Relaxed point defects in CuAl5O9 (P-3)

Each is one defect in a periodic cell, named by the atoms that it adds and removes. Nearby atoms may have rearranged, and its site needn't be the most stable one. Unless it was free, the lattice is the bulk crystal's, which may come from another functional.

One O vacancy (Al40Cu8O71, net moment 14 μB), relaxed in r2SCAN:
119
Lattice="-9.5772 0 0 4.7886 -8.2941 0 -14.3658 8.2941 13.0873" pbc="T T T"
Cu -4.741 -5.557 0.219
Cu -0.011 -5.544 0.217
Cu -7.163 -1.364 0.232
Cu -2.387 -1.378 0.211
O -3.835 -6.969 1.148
O 0.91 -6.969 1.149
O -1.713 -5.629 1.119
O -4.002 -4.028 1.139
O -1.634 0.136 1.149
O -6.553 -5.648 1.194
O 0.743 -4.012 1.161
O -6.235 -2.817 1.154
O -1.456 -2.791 1.16
O -8.872 -1.485 1.163
O -4.071 -1.506 1.162
O -6.393 0.061 1.249
Al -7.192 -4.16 1.979
Al -2.384 -4.161 1.979
Al -9.573 0.013 1.98
Al -4.788 -0.035 2.002
Al -4.78 -2.788 2.447
Al -7.17 1.346 2.408
Al -11.985 1.397 2.447
Al -9.577 -2.762 2.456
O -7.933 -5.416 3.327
O -3.121 -5.428 3.294
O -5.716 -4.162 3.3
O -0.928 -4.15 3.302
O -7.911 -2.879 3.301
O -3.121 -2.886 3.305
O -10.315 -1.273 3.304
O -5.496 -1.303 3.344
O -8.118 -0.009 3.314
O -3.319 -0.006 3.302
O -10.315 1.264 3.304
O -5.519 1.266 3.313
Al -4.783 -5.54 4.111
Al -0.01 -5.535 4.128
Al -7.177 -1.386 4.124
Al -2.395 -1.387 4.125
Al -7.187 -4.153 4.622
Al -2.398 -4.151 4.615
Al -9.575 -0.002 4.618
Al -4.79 -0.007 4.629
O -8.849 -4.258 5.465
O -4.057 -4.26 5.463
O -11.243 -2.655 5.464
O -6.456 -2.661 5.473
O -8.647 -1.382 5.463
O -3.855 -1.384 5.475
O -11.239 -0.113 5.462
O -6.45 -0.116 5.472
O -13.639 1.49 5.468
O -8.847 1.496 5.462
O -11.043 2.765 5.463
O -6.258 2.766 5.465
Al -9.579 -2.761 6.28
Al -4.795 -2.765 6.293
Al -11.974 1.384 6.279
Al -7.186 1.381 6.287
Al -11.974 -1.378 6.776
Al -7.184 -1.377 6.779
Al -14.365 2.765 6.772
Al -9.584 2.767 6.766
O -12.907 -2.768 7.632
O -8.113 -2.756 7.622
O -10.308 -1.487 7.609
O -5.525 -1.496 7.626
O -12.709 0.114 7.621
O -7.919 0.125 7.626
O -15.301 1.396 7.63
O -10.506 1.391 7.621
O -12.711 2.656 7.609
O -7.921 2.657 7.619
O -15.095 4.262 7.616
O -10.303 4.256 7.643
Al -9.583 0.006 8.442
Al -16.753 4.144 8.389
Al -11.988 4.155 8.449
Al -14.376 0.003 8.458
Al -16.754 1.393 8.947
Al -11.999 1.379 8.916
Al -14.345 5.556 8.929
Al -19.158 5.539 8.958
O -11.3 2.884 9.746
O -16.019 5.486 9.728
O -13.631 -1.266 9.78
O -8.84 -1.243 9.769
O -15.832 0.01 9.777
O -11.031 0.038 9.769
O -13.636 1.275 9.773
O -8.817 1.327 9.806
O -16.044 2.908 9.807
O -18.202 4.119 9.844
O -13.455 4.169 9.782
O -11.236 5.417 9.787
Al -9.712 2.767 10.538
Al -11.971 -1.309 10.633
Al -14.349 2.765 10.649
Al -7.178 -1.37 10.651
Al -16.643 4.314 10.959
Al -14.374 0.015 11.113
Al -9.551 0.011 11.102
Al -11.968 4.175 11.12
O -17.504 -0.123 11.908
O -12.724 -0.116 11.914
O -15.089 1.505 11.898
O -10.191 1.522 11.895
O -12.898 2.818 11.922
O -19.848 3.979 11.885
O -15.156 4.019 11.92
O -17.442 5.614 11.912
O -12.664 5.642 11.931
O -20.075 6.947 11.925
O -15.296 6.962 11.91
Cu -16.782 1.387 12.843
Cu -11.949 1.41 12.883
Cu -19.139 5.513 12.871
Cu -14.362 5.538 12.882
